Relaxed surfaces of CdPdO3 (R-3)

Miller indices refer to the conventional cell with roughly a = 5.3 Å, c = 14.6 Å. A slab's termination, or an adsorbate's site, needn't be the most stable one. Unless it was free, the lattice is the bulk crystal's, which may come from another functional.

A (0001) slab (6 Cd, 18 O and 6 Pd atoms), relaxed in r2SCAN+rVV10:
30
Lattice="5.3105 0 0 -2.6552 4.599 0 0 0 28.2295" pbc="T T F"
Cd 0 0 7.791
O 2.082 0.029 7.985
O 4.245 1.788 7.985
O 1.639 2.782 7.985
Pd 0 3.066 9.068
Pd 2.655 1.533 9.158
O 0.916 1.691 10.214
O -1.649 2.961 10.214
O 0.733 4.547 10.214
Cd 0 0 11.23
Cd 0 3.066 12.057
O 1.607 0.14 13.007
O 4.385 1.322 13.007
O 1.973 3.137 13.007
Pd 2.655 1.533 14.025
Pd 0 0 14.204
O 3.58 0.211 15.223
O 1.048 1.393 15.223
O 3.337 2.995 15.223
Cd 0 3.066 16.172
Cd 2.655 1.533 16.999
O -0.733 1.585 18.015
O 1.649 3.171 18.015
O -0.916 4.441 18.015
Pd 0 0 19.072
Pd 0 3.066 19.161
O 0.574 1.504 20.245
O -1.639 3.35 20.245
O 1.066 4.344 20.245
Cd 2.655 1.533 20.438
